Relaxed crystal structures

Na2SnBr6 (P-31m), relaxed in vdW-DF3-opt2:
{"group": "P-31m", "cell": {"a": 7.101, "c": 6.364}, "sites": [["Na", "2c", "1/3", "2/3", 0], ["Sn", "1a", 0, 0, 0], ["Br", "6k", 0.3033, 0, 0.2444]]}

Rb2SnBr6 (Fm-3m), relaxed in vdW-DF3-opt2:
{"group": "Fm-3m", "cell": {"a": 10.581}, "sites": [["Rb", "8c", 0.25, 0.25, 0.25], ["Sn", "4a", 0, 0, 0], ["Br", "24e", 0.2489, 0, 0]]}

K2SnBr6 (Fm-3m), relaxed in vdW-DF3-opt2:
{"group": "Fm-3m", "cell": {"a": 10.484}, "sites": [["K", "8c", 0.25, 0.25, 0.25], ["Sn", "4a", 0, 0, 0], ["Br", "24e", 0.2505, 0, 0]]}

Rb2SnBr5Cl (I4mm), relaxed in vdW-DF3-opt2:
{"group": "I4mm", "cell": {"a": 7.452, "c": 10.431}, "sites": [["Rb", "4b", 0, 0.5, 0.247], ["Sn", "2a", 0, 0, -0.0018], ["Cl", "2a", 0, 0, 0.2356], ["Br", "2a", 0, 0, 0.746], ["Br", "8c", 0.2495, 0.2495, -0.0028]]}

Rb2SnBr5Cl (I4mm), relaxed in r2SCAN+rVV10:
{"group": "I4mm", "cell": {"a": 7.457, "c": 10.441}, "sites": [["Rb", "4b", 0, 0.5, 0.249], ["Sn", "2a", 0, 0, 0.0003], ["Cl", "2a", 0, 0, 0.2356], ["Br", "2a", 0, 0, 0.7501], ["Br", "8c", 0.2477, 0.2477, -0.0006]]}

Li2SnBr6 (R-3), relaxed in vdW-DF3-opt2:
{"group": "R-3", "cell": {"a": 6.652, "c": 18.514}, "sites": [["Li", "6c", 0, 0, 0.3322], ["Sn", "3a", 0, 0, 0], ["Br", "18f", 0.3238, -0.0037, 0.0823]]}

Ag2SnBr6 (R-3), relaxed in vdW-DF3-opt2:
{"group": "R-3", "cell": {"a": 6.944, "c": 18.063}, "sites": [["Ag", "6c", 0, 0, 0.3168], ["Sn", "3a", 0, 0, 0], ["Br", "18f", 0.3013, -0.0204, 0.0858]]}

Cu2SnBr6 (R-3), relaxed in vdW-DF3-opt2:
{"group": "R-3", "cell": {"a": 6.691, "c": 18.789}, "sites": [["Cu", "6c", 0, 0, 0.2595], ["Sn", "3a", 0, 0, 0], ["Br", "18f", 0.3178, -0.0208, 0.0834]]}

Cs2SnBr6 (Fm-3m), relaxed in vdW-DF3-opt2:
{"group": "Fm-3m", "cell": {"a": 10.756}, "sites": [["Cs", "8c", 0.25, 0.25, 0.25], ["Sn", "4a", 0, 0, 0], ["Br", "24e", 0.2458, 0, 0]]}

Rb2SnBr5Cl (Cm), relaxed in vdW-DF3-opt2:
{"group": "Cm", "cell": {"a": 12.808, "b": 7.451, "c": 7.536, "beta": 126.24}, "sites": [["Rb", "2a", 0.749, 0, 0.249], ["Rb", "2a", 0.247, 0, 0.764], ["Sn", "2a", -0.0012, 0, 0.0011], ["Cl", "2a", 0.2374, 0, 0.2071], ["Br", "2a", 0.7453, 0, 0.7803], ["Br", "4b", 0.9806, 0.2499, 0.7366], ["Br", "4b", 0.0156, 0.2487, 0.265]]}

Rb2SnBr5Cl (Cm), relaxed in vdW-DF3-opt2:
{"group": "Cm", "cell": {"a": 12.805, "b": 7.369, "c": 6.336, "beta": 77.16}, "sites": [["Rb", "2a", 0.3333, 0, 0.73], ["Rb", "2a", 0.6289, 0, 0.1716], ["Sn", "2a", -0.0158, 0, -0.0533], ["Cl", "2a", 0.1236, 0, 0.1571], ["Br", "2a", 0.8377, 0, 0.7207], ["Br", "4b", 0.876, 0.2566, 0.1969], ["Br", "4b", 0.092, 0.255, 0.6939]]}

Rb2SnBr6 (C2/m), relaxed in vdW-DF3-opt2:
{"group": "C2/m", "cell": {"a": 13.003, "b": 7.388, "c": 6.415, "beta": 105.09}, "sites": [["Rb", "4i", 0.3549, 0, 0.2218], ["Sn", "2a", 0, 0, 0], ["Br", "4i", 0.1367, 0, 0.7672], ["Br", "8j", 0.1135, 0.2564, 0.2479]]}
